Relaxed structures: Pm-3m ScPt3(100) on R-3c Al2O3(0001)

6 cells of ScPt3(100) on 5 of Al2O3(0001), with [001] along [10-10]; the film is strained by +3.5% and −0.4% in the plane and −1.3% along its normal. The learned potential PET-MAD placed the film on the substrate, for up to three pairs of terminations. DFT then relaxed up to 6 Å on each side of the interface, with the rest of the substrate held and the rest of the film rigid, and the same atoms of each slab alone.

The interface (80 Al, 120 O, 54 Pt and 18 Sc atoms), relaxed in r2SCAN+rVV10:
272
Lattice="0 8.2256 0 -11.8726 -4.1128 0 0 0 40.96" pbc="T T F"
Al -7.123 -1.37 6.652
Al -9.498 2.742 6.652
Al -4.748 2.742 6.652
Al 0.001 2.742 6.652
Al -2.374 6.855 6.652
O -11.069 -2.845 6.845
O -8.802 -1.332 6.844
O -4.053 -1.332 6.844
O -10.998 0.062 6.845
O -6.249 0.062 6.845
O -1.5 0.062 6.845
O -8.694 1.268 6.845
O -3.945 1.268 6.845
O -11.176 2.781 6.844
O -6.427 2.781 6.844
O -1.678 2.781 6.844
O -8.623 4.175 6.845
O -3.874 4.175 6.845
O -6.32 5.381 6.845
O -1.571 5.381 6.845
Al -9.498 -2.743 7.728
Al -7.123 1.37 7.728
Al -2.374 1.37 7.728
Al -4.749 5.483 7.728
Al 0 5.483 7.728
Al -9.498 0 7.991
Al -4.749 0 7.991
Al 0 0 7.991
Al -7.123 4.112 7.991
Al -2.374 4.112 7.991
O -8.02 -2.742 8.993
O -10.239 -1.463 8.991
O -5.489 -1.463 8.991
O -7.861 0.089 8.992
O -3.112 0.089 8.992
O -10.395 1.371 8.993
O -5.646 1.371 8.993
O -0.896 1.371 8.993
O -7.864 2.649 8.991
O -3.115 2.649 8.991
O -10.235 4.202 8.992
O -5.486 4.202 8.992
O -0.737 4.202 8.992
O -3.271 5.484 8.993
O -0.74 6.762 8.991
Al -7.123 -1.372 9.866
Al -9.498 2.741 9.866
Al -4.749 2.741 9.866
Al 0 2.741 9.866
Al -2.374 6.854 9.866
Al -9.498 -2.742 10.323
Al -7.124 1.371 10.323
Al -2.375 1.371 10.323
Al -4.749 5.484 10.323
Al 0 5.484 10.323
O -11.145 -2.631 11.169
O -8.578 -1.371 11.169
O -11.145 -0.111 11.169
O -6.396 -0.111 11.169
O -1.647 -0.111 11.169
O -8.771 1.482 11.169
O -4.022 1.482 11.169
O -10.953 2.742 11.169
O -6.203 2.742 11.169
O -1.454 2.742 11.169
O -8.771 4.001 11.169
O -4.022 4.001 11.169
O -6.396 5.595 11.169
O -1.647 5.595 11.169
O -3.829 6.855 11.169
Al -9.498 0 12.007
Al -4.749 0 12.007
Al 0 0 12.007
Al -7.124 4.113 12.007
Al -2.374 4.113 12.007
Al -7.124 -1.371 12.49
Al -9.498 2.742 12.49
Al -4.749 2.742 12.49
Al 0 2.742 12.49
Al -2.374 6.855 12.49
O -10.225 -1.259 13.328
O -5.476 -1.259 13.328
O -8.044 0 13.328
O -3.295 0 13.328
O -10.225 1.26 13.328
O -5.476 1.26 13.328
O -0.727 1.259 13.328
O -7.851 2.853 13.328
O -3.102 2.853 13.328
O -10.418 4.113 13.328
O -5.669 4.113 13.328
O -0.92 4.113 13.328
O -7.851 5.372 13.328
O -3.102 5.372 13.328
O -0.727 6.966 13.328
Al -9.498 -2.742 14.166
Al -7.124 1.371 14.166
Al -2.374 1.371 14.166
Al -4.749 5.484 14.166
Al 0 5.484 14.166
Al -9.498 0 14.648
Al -4.749 0 14.648
Al 0 0 14.648
Al -7.124 4.113 14.648
Al -2.374 4.113 14.648
O -10.953 -2.742 15.486
O -8.771 -1.482 15.486
O -11.145 0.111 15.486
O -6.396 0.111 15.486
O -1.647 0.111 15.486
O -8.578 1.371 15.486
O -3.829 1.371 15.486
O -11.145 2.631 15.486
O -6.396 2.63 15.486
O -1.647 2.631 15.486
O -8.771 4.224 15.486
O -4.022 4.224 15.486
O -6.203 5.484 15.486
O -1.454 5.484 15.486
O -4.022 6.743 15.486
Al -7.124 -1.371 16.324
Al -9.498 2.742 16.324
Al -4.749 2.742 16.324
Al 0 2.742 16.324
Al -2.374 6.855 16.324
Al -9.498 -2.742 16.807
Al -7.124 1.371 16.807
Al -2.374 1.371 16.807
Al -4.749 5.484 16.807
Al 0 5.484 16.807
O -7.851 -2.631 17.645
O -10.418 -1.371 17.645
O -5.669 -1.371 17.645
O -7.851 -0.111 17.645
O -3.102 -0.111 17.645
O -10.225 1.482 17.645
O -5.476 1.482 17.645
O -0.727 1.482 17.645
O -8.044 2.742 17.645
O -3.295 2.742 17.645
O -10.225 4.001 17.645
O -5.476 4.001 17.645
O -0.727 4.001 17.645
O -3.102 5.595 17.645
O -0.92 6.855 17.645
Al -11.868 -4.107 18.468
Al -9.506 -0.002 18.481
Al -4.746 0 18.475
Al -7.122 4.115 18.489
Al -2.374 4.112 18.486
Al -7.135 -1.375 18.965
Al -4.741 2.734 18.971
Al -0.006 2.732 18.976
Al -9.495 2.752 18.97
Al -2.368 6.862 18.964
O -11.142 -2.851 19.793
O -4.012 -1.265 19.786
O -10.961 0.005 19.788
O -6.226 0.002 19.801
O -1.492 0.005 19.85
O -8.763 1.264 19.82
O -4.015 1.266 19.834
O -11.155 2.831 19.77
O -6.395 2.84 19.82
O -3.828 4.125 19.788
O -6.403 5.373 19.802
O -1.638 5.374 19.812
O -8.753 -1.286 19.855
O -1.635 2.83 19.86
O -8.584 4.123 19.853
Al -11.865 1.364 20.694
Al -7.129 1.365 20.718
Al -4.743 5.487 20.669
Al -9.518 -2.742 20.83
Al -2.39 1.378 20.868
Al -11.871 4.101 21.03
Al -9.508 -0.008 21.093
Al -4.76 -0.009 21.065
Al -7.117 4.114 21.109
Al -2.377 4.112 21.103
O -5.438 -1.482 21.875
O -10.242 -1.412 21.928
O -10.411 1.327 21.944
O -10.313 4.209 21.899
O -5.47 4.238 21.908
O -0.668 6.761 21.941
O -7.917 0.097 22.017
O -0.842 1.24 22.043
O -5.682 1.298 21.962
O -7.847 2.651 21.994
O -3.119 2.715 21.982
O -0.761 4.219 21.99
O -3.244 5.483 21.96
O -3.239 0.122 22.054
O -7.96 5.383 22.154
Al -4.797 2.724 22.536
Al -9.56 2.783 22.524
Al -2.32 6.917 22.539
Al -7.055 -1.362 22.569
Al -0.024 2.703 22.567
Sc -11.845 1.216 23.75
Sc -4.564 5.395 23.696
Sc -7.311 1.32 23.775
Sc -0.031 0.439 24.435
Sc -7.984 4.843 24.536
Pt -10.414 -1.299 24.586
Sc -3.82 0.645 24.562
Pt -1.633 2.78 24.729
Pt -6.188 -1.131 24.793
Pt -9.807 2.713 24.847
Pt -5.616 2.998 24.784
Pt -2.052 6.774 24.86
Pt -9.92 -3.379 26.535
Pt -8.107 -1.33 26.533
Pt -7.791 2.807 26.54
Pt -4.054 -1.319 26.575
Pt -9.903 0.688 26.58
Pt -1.921 0.704 26.572
Pt -5.908 0.829 26.557
Pt -11.863 2.736 26.575
Pt -3.766 2.757 26.59
Pt -1.956 4.795 26.634
Pt -5.955 4.938 26.577
Pt -11.855 -1.346 26.728
Sc -11.851 -3.425 28.538
Pt -5.963 -1.293 28.527
Sc -11.85 0.744 28.527
Sc -7.908 0.743 28.492
Sc -3.953 0.735 28.499
Pt -9.86 2.788 28.505
Pt -5.886 2.818 28.527
Sc -3.943 4.844 28.514
Sc -7.904 4.858 28.486
Pt -1.983 6.898 28.52
Pt -9.894 -1.335 28.575
Pt -1.939 2.769 28.594
Pt -9.879 -3.383 30.469
Pt -11.858 -1.327 30.469
Pt -7.9 -1.327 30.469
Pt -3.943 -1.327 30.469
Pt -9.879 0.729 30.469
Pt -5.922 0.729 30.469
Pt -1.964 0.73 30.469
Pt -11.858 2.786 30.469
Pt -7.9 2.786 30.469
Pt -3.943 2.786 30.469
Pt -5.922 4.842 30.469
Pt -1.964 4.842 30.469
Pt -9.878 -1.327 32.404
Pt -5.921 -1.327 32.404
Pt -9.878 2.785 32.404
Pt -5.921 2.785 32.404
Pt -1.963 2.785 32.404
Pt -1.963 6.898 32.404
Sc -11.854 -3.382 32.469
Sc -11.854 0.731 32.469
Sc -7.897 0.731 32.469
Sc -3.939 0.731 32.469
Sc -7.897 4.844 32.469
Sc -3.939 4.844 32.469
Pt -9.878 -3.385 34.281
Pt -11.857 -1.328 34.285
Pt -7.899 -1.328 34.285
Pt -3.942 -1.328 34.285
Pt -9.878 0.728 34.281
Pt -5.92 0.728 34.281
Pt -1.963 0.728 34.281
Pt -11.857 2.785 34.285
Pt -7.899 2.785 34.285
Pt -3.942 2.785 34.285
Pt -5.92 4.841 34.281
Pt -1.963 4.841 34.281

The strained slab of Pm-3m ScPt3(100) alone (54 Pt and 18 Sc atoms), relaxed in r2SCAN+rVV10:
72
Lattice="0 8.2256 0 -11.8726 -4.1128 0 0 0 23.04" pbc="T T F"
Sc -11.858 -3.376 6.749
Sc -11.858 0.737 6.749
Sc -7.9 0.737 6.749
Sc -3.943 0.737 6.749
Sc -7.9 4.85 6.749
Sc -3.943 4.85 6.749
Pt -9.879 -1.319 6.771
Pt -5.922 -1.319 6.771
Pt -9.879 2.793 6.771
Pt -5.922 2.793 6.771
Pt -1.964 2.793 6.771
Pt -1.964 6.906 6.771
Pt -9.879 -3.376 8.64
Pt -9.879 0.737 8.64
Pt -5.921 0.737 8.64
Pt -1.964 0.737 8.64
Pt -5.921 4.85 8.64
Pt -1.964 4.85 8.64
Pt -11.858 -1.319 8.66
Pt -7.9 -1.319 8.66
Pt -3.943 -1.319 8.66
Pt -11.858 2.794 8.66
Pt -7.9 2.794 8.66
Pt -3.943 2.793 8.66
Sc -11.858 -3.376 10.611
Pt -9.879 -1.319 10.602
Pt -5.921 -1.319 10.602
Sc -11.858 0.737 10.611
Sc -7.9 0.737 10.611
Sc -3.943 0.737 10.611
Pt -9.879 2.793 10.602
Pt -5.921 2.793 10.602
Pt -1.964 2.793 10.602
Sc -7.9 4.85 10.611
Sc -3.943 4.85 10.611
Pt -1.964 6.906 10.602
Pt -9.879 -3.376 12.542
Pt -11.858 -1.319 12.541
Pt -7.9 -1.319 12.541
Pt -3.943 -1.319 12.541
Pt -9.879 0.737 12.542
Pt -5.922 0.737 12.542
Pt -1.964 0.737 12.542
Pt -11.858 2.793 12.541
Pt -7.9 2.793 12.541
Pt -3.943 2.793 12.541
Pt -5.922 4.85 12.542
Pt -1.964 4.85 12.542
Sc -11.854 -3.374 14.541
Pt -9.878 -1.32 14.476
Pt -5.921 -1.32 14.476
Sc -11.854 0.738 14.541
Sc -7.897 0.738 14.541
Sc -3.939 0.738 14.541
Pt -9.878 2.793 14.476
Pt -5.921 2.793 14.476
Pt -1.963 2.793 14.476
Sc -7.897 4.851 14.541
Sc -3.939 4.851 14.541
Pt -1.963 6.906 14.476
Pt -9.878 -3.377 16.353
Pt -11.857 -1.32 16.357
Pt -7.899 -1.32 16.357
Pt -3.942 -1.32 16.357
Pt -9.878 0.735 16.353
Pt -5.92 0.735 16.353
Pt -1.963 0.735 16.353
Pt -11.857 2.793 16.357
Pt -7.899 2.793 16.357
Pt -3.942 2.793 16.357
Pt -5.92 4.848 16.353
Pt -1.963 4.848 16.353

The interface (80 Al, 120 O, 54 Pt and 18 Sc atoms), relaxed in r2SCAN+rVV10:
272
Lattice="0 8.2256 0 -11.8726 -4.1128 0 0 0 40.96" pbc="T T F"
Al -7.123 -1.37 6.667
Al -9.498 2.742 6.667
Al -4.748 2.742 6.667
Al 0.001 2.742 6.667
Al -2.374 6.855 6.667
O -11.069 -2.845 6.859
O -8.802 -1.332 6.859
O -4.053 -1.332 6.859
O -10.998 0.062 6.859
O -6.249 0.062 6.859
O -1.5 0.062 6.859
O -8.694 1.268 6.859
O -3.945 1.268 6.859
O -11.176 2.781 6.859
O -6.427 2.781 6.859
O -1.678 2.781 6.859
O -8.623 4.175 6.859
O -3.874 4.175 6.859
O -6.32 5.381 6.859
O -1.571 5.381 6.859
Al -9.498 -2.743 7.742
Al -7.123 1.37 7.742
Al -2.374 1.37 7.742
Al -4.749 5.483 7.742
Al 0 5.483 7.742
Al -9.498 0 8.005
Al -4.749 0 8.005
Al 0 0 8.005
Al -7.123 4.112 8.005
Al -2.374 4.112 8.005
O -8.02 -2.742 9.007
O -10.239 -1.463 9.005
O -5.489 -1.463 9.005
O -7.861 0.089 9.006
O -3.112 0.089 9.006
O -10.395 1.371 9.007
O -5.646 1.371 9.007
O -0.896 1.371 9.007
O -7.864 2.649 9.005
O -3.115 2.649 9.005
O -10.235 4.202 9.006
O -5.486 4.202 9.006
O -0.737 4.202 9.006
O -3.271 5.484 9.007
O -0.74 6.762 9.005
Al -7.123 -1.372 9.881
Al -9.498 2.741 9.881
Al -4.749 2.741 9.881
Al 0 2.741 9.881
Al -2.374 6.854 9.881
Al -9.498 -2.742 10.338
Al -7.124 1.371 10.338
Al -2.375 1.371 10.338
Al -4.749 5.484 10.338
Al 0 5.484 10.338
O -11.145 -2.631 11.183
O -8.578 -1.371 11.183
O -11.145 -0.111 11.183
O -6.396 -0.111 11.183
O -1.647 -0.111 11.183
O -8.771 1.482 11.183
O -4.022 1.482 11.183
O -10.953 2.742 11.183
O -6.203 2.742 11.183
O -1.454 2.742 11.183
O -8.771 4.001 11.183
O -4.022 4.001 11.183
O -6.396 5.595 11.183
O -1.647 5.595 11.183
O -3.829 6.855 11.183
Al -9.498 0 12.021
Al -4.749 0 12.021
Al 0 0 12.021
Al -7.124 4.113 12.021
Al -2.374 4.113 12.021
Al -7.124 -1.371 12.504
Al -9.498 2.742 12.504
Al -4.749 2.742 12.504
Al 0 2.742 12.504
Al -2.374 6.855 12.504
O -10.225 -1.259 13.342
O -5.476 -1.259 13.342
O -8.044 0 13.342
O -3.295 0 13.342
O -10.225 1.26 13.342
O -5.476 1.26 13.342
O -0.727 1.259 13.342
O -7.851 2.853 13.342
O -3.102 2.853 13.342
O -10.418 4.113 13.342
O -5.669 4.113 13.342
O -0.92 4.113 13.342
O -7.851 5.372 13.342
O -3.102 5.372 13.342
O -0.727 6.966 13.342
Al -9.498 -2.742 14.18
Al -7.124 1.371 14.18
Al -2.374 1.371 14.18
Al -4.749 5.484 14.18
Al 0 5.484 14.18
Al -9.498 0 14.663
Al -4.749 0 14.663
Al 0 0 14.663
Al -7.124 4.113 14.663
Al -2.374 4.113 14.663
O -10.953 -2.742 15.501
O -8.771 -1.482 15.501
O -11.145 0.111 15.501
O -6.396 0.111 15.501
O -1.647 0.111 15.501
O -8.578 1.371 15.501
O -3.829 1.371 15.501
O -11.145 2.631 15.501
O -6.396 2.63 15.501
O -1.647 2.631 15.501
O -8.771 4.224 15.501
O -4.022 4.224 15.501
O -6.203 5.484 15.501
O -1.454 5.484 15.501
O -4.022 6.743 15.501
Al -7.124 -1.371 16.339
Al -9.498 2.742 16.339
Al -4.749 2.742 16.339
Al 0 2.742 16.339
Al -2.374 6.855 16.339
Al -9.498 -2.742 16.821
Al -7.124 1.371 16.821
Al -2.374 1.371 16.821
Al -4.749 5.484 16.821
Al 0 5.484 16.821
O -7.851 -2.631 17.659
O -10.418 -1.371 17.659
O -5.669 -1.371 17.659
O -7.851 -0.111 17.659
O -3.102 -0.111 17.659
O -10.225 1.482 17.659
O -5.476 1.482 17.659
O -0.727 1.482 17.659
O -8.044 2.742 17.659
O -3.295 2.742 17.659
O -10.225 4.001 17.659
O -5.476 4.001 17.659
O -0.727 4.001 17.659
O -3.102 5.595 17.659
O -0.92 6.855 17.659
Al -9.496 -0.001 18.491
Al -4.747 -0.003 18.49
Al -7.128 4.115 18.498
Al -2.374 4.115 18.495
Al 0 8.223 18.497
Al -7.122 -1.372 18.977
Al -9.5 2.739 18.984
Al -4.753 2.739 18.983
Al 0 2.74 18.979
Al -2.371 6.853 18.979
O -11.135 -2.846 19.832
O -8.772 -1.28 19.812
O -4.023 -1.277 19.797
O -10.981 0.013 19.828
O -6.221 0.015 19.823
O -1.464 0.002 19.83
O -8.753 1.272 19.825
O -4.011 1.276 19.833
O -11.146 2.833 19.824
O -8.587 4.108 19.83
O -3.853 4.114 19.835
O -6.377 5.369 19.828
O -1.626 5.376 19.829
O -6.388 2.826 19.871
O -1.642 2.829 19.855
Al -9.496 -2.744 20.811
Al -11.865 1.376 20.817
Al -7.135 1.353 20.82
Al -2.381 1.352 20.817
Al -4.741 5.497 20.803
Al -9.502 -0.003 21.071
Al -4.737 -0.011 21.067
Al -11.857 4.104 21.085
Al -7.137 4.112 21.093
Al -2.391 4.116 21.084
O -10.229 -1.413 21.926
O -5.454 -1.416 21.922
O -3.162 0.075 21.934
O -7.998 5.436 21.949
O -3.238 5.45 21.934
O -7.932 0.089 21.952
O -10.349 1.32 21.961
O -5.618 1.283 22.015
O -0.882 1.289 22.002
O -7.833 2.701 22.035
O -3.107 2.702 21.989
O -10.272 4.189 21.961
O -5.563 4.21 22.03
O -0.831 4.214 22.015
O -0.677 6.811 21.994
Al -7.112 -1.369 22.352
Al -0.015 2.734 22.372
Al -2.352 6.855 22.418
Al -9.516 2.731 22.527
Al -4.783 2.726 22.456
Pt -5.44 0.491 24.508
Pt -1.424 0.543 24.525
Pt -11.317 2.592 24.522
Pt -7.411 2.597 24.453
Pt -3.406 2.593 24.529
Pt -5.435 4.724 24.478
Pt -1.381 4.656 24.526
Pt -9.358 0.507 24.577
Pt -9.392 4.686 24.55
Pt -3.418 6.705 24.639
Pt -11.325 -1.516 24.734
Pt -7.409 -1.512 24.751
Sc -11.35 -3.648 26.422
Sc -11.339 0.6 26.429
Sc -7.37 0.624 26.404
Sc -3.431 0.56 26.384
Pt -5.393 2.598 26.431
Sc -7.376 4.555 26.39
Sc -3.426 4.614 26.373
Pt -9.361 -1.523 26.544
Pt -5.41 -1.528 26.497
Pt -9.368 2.596 26.463
Pt -1.44 2.599 26.498
Pt -1.463 6.706 26.472
Pt -11.35 -1.52 28.432
Pt -7.377 -1.52 28.431
Pt -9.359 0.542 28.402
Pt -5.404 0.537 28.389
Pt -1.456 0.533 28.396
Pt -11.347 2.592 28.414
Pt -7.378 2.594 28.399
Pt -3.433 2.592 28.398
Pt -9.354 4.646 28.397
Pt -5.403 4.649 28.382
Pt -1.461 4.654 28.395
Pt -3.43 6.705 28.414
Sc -11.346 -3.578 30.335
Pt -9.364 -1.519 30.336
Pt -5.407 -1.519 30.336
Sc -11.346 0.535 30.335
Sc -7.388 0.535 30.335
Sc -3.431 0.535 30.335
Pt -9.364 2.594 30.336
Pt -5.407 2.594 30.336
Pt -1.449 2.594 30.336
Sc -7.388 4.648 30.335
Sc -3.431 4.648 30.335
Pt -1.449 6.707 30.336
Pt -11.343 -1.52 32.308
Pt -7.385 -1.52 32.308
Pt -9.366 0.539 32.308
Pt -5.408 0.539 32.308
Pt -1.45 0.539 32.308
Pt -11.343 2.593 32.308
Pt -7.385 2.593 32.308
Pt -3.427 2.593 32.308
Pt -9.366 4.652 32.308
Pt -5.408 4.652 32.308
Pt -1.45 4.652 32.308
Pt -3.427 6.706 32.308
Pt -9.366 -1.521 34.215
Pt -5.409 -1.521 34.215
Pt -9.366 2.592 34.215
Pt -5.409 2.592 34.215
Pt -1.451 2.592 34.215
Pt -1.451 6.705 34.215
Sc -11.343 -3.577 34.272
Sc -11.343 0.536 34.272
Sc -7.385 0.536 34.272
Sc -3.427 0.536 34.272
Sc -7.385 4.649 34.272
Sc -3.427 4.649 34.272

The strained slab of Pm-3m ScPt3(100) alone (54 Pt and 18 Sc atoms), relaxed in r2SCAN+rVV10:
72
Lattice="0 8.2256 0 -11.8726 -4.1128 0 0 0 23.04" pbc="T T F"
Pt -11.341 -1.568 6.673
Pt -7.384 -1.568 6.673
Pt -9.363 0.488 6.68
Pt -5.405 0.488 6.68
Pt -1.448 0.488 6.68
Pt -11.341 2.544 6.673
Pt -7.384 2.544 6.673
Pt -3.426 2.544 6.673
Pt -9.363 4.601 6.68
Pt -5.405 4.601 6.68
Pt -1.447 4.601 6.68
Pt -3.426 6.657 6.673
Sc -11.341 -3.625 8.497
Sc -11.341 0.488 8.497
Sc -7.384 0.488 8.497
Sc -3.426 0.488 8.497
Sc -7.384 4.601 8.497
Sc -3.426 4.601 8.497
Pt -9.363 -1.568 8.552
Pt -5.405 -1.568 8.551
Pt -9.362 2.545 8.552
Pt -5.405 2.545 8.552
Pt -1.448 2.545 8.552
Pt -1.447 6.658 8.552
Pt -11.341 -1.568 10.493
Pt -7.383 -1.568 10.493
Pt -9.363 0.489 10.483
Pt -5.405 0.489 10.483
Pt -1.448 0.489 10.483
Pt -11.341 2.545 10.493
Pt -7.383 2.545 10.493
Pt -3.426 2.545 10.493
Pt -9.363 4.602 10.483
Pt -5.405 4.602 10.483
Pt -1.448 4.602 10.483
Pt -3.426 6.658 10.493
Sc -11.343 -3.625 12.423
Pt -9.361 -1.566 12.424
Pt -5.404 -1.566 12.424
Sc -11.343 0.488 12.423
Sc -7.385 0.488 12.423
Sc -3.428 0.488 12.423
Pt -9.361 2.547 12.424
Pt -5.404 2.547 12.424
Pt -1.446 2.547 12.424
Sc -7.385 4.6 12.423
Sc -3.428 4.6 12.423
Pt -1.446 6.659 12.424
Pt -11.339 -1.567 14.396
Pt -7.382 -1.567 14.396
Pt -9.362 0.491 14.396
Pt -5.405 0.491 14.396
Pt -1.447 0.491 14.396
Pt -11.339 2.546 14.396
Pt -7.382 2.545 14.396
Pt -3.424 2.546 14.396
Pt -9.362 4.604 14.396
Pt -5.405 4.604 14.396
Pt -1.447 4.604 14.396
Pt -3.424 6.658 14.396
Pt -9.363 -1.568 16.303
Pt -5.406 -1.568 16.303
Pt -9.363 2.545 16.303
Pt -5.406 2.545 16.303
Pt -1.448 2.545 16.303
Pt -1.448 6.658 16.303
Sc -11.339 -3.624 16.36
Sc -11.339 0.488 16.36
Sc -7.382 0.488 16.36
Sc -3.424 0.489 16.36
Sc -7.382 4.601 16.36
Sc -3.424 4.601 16.36
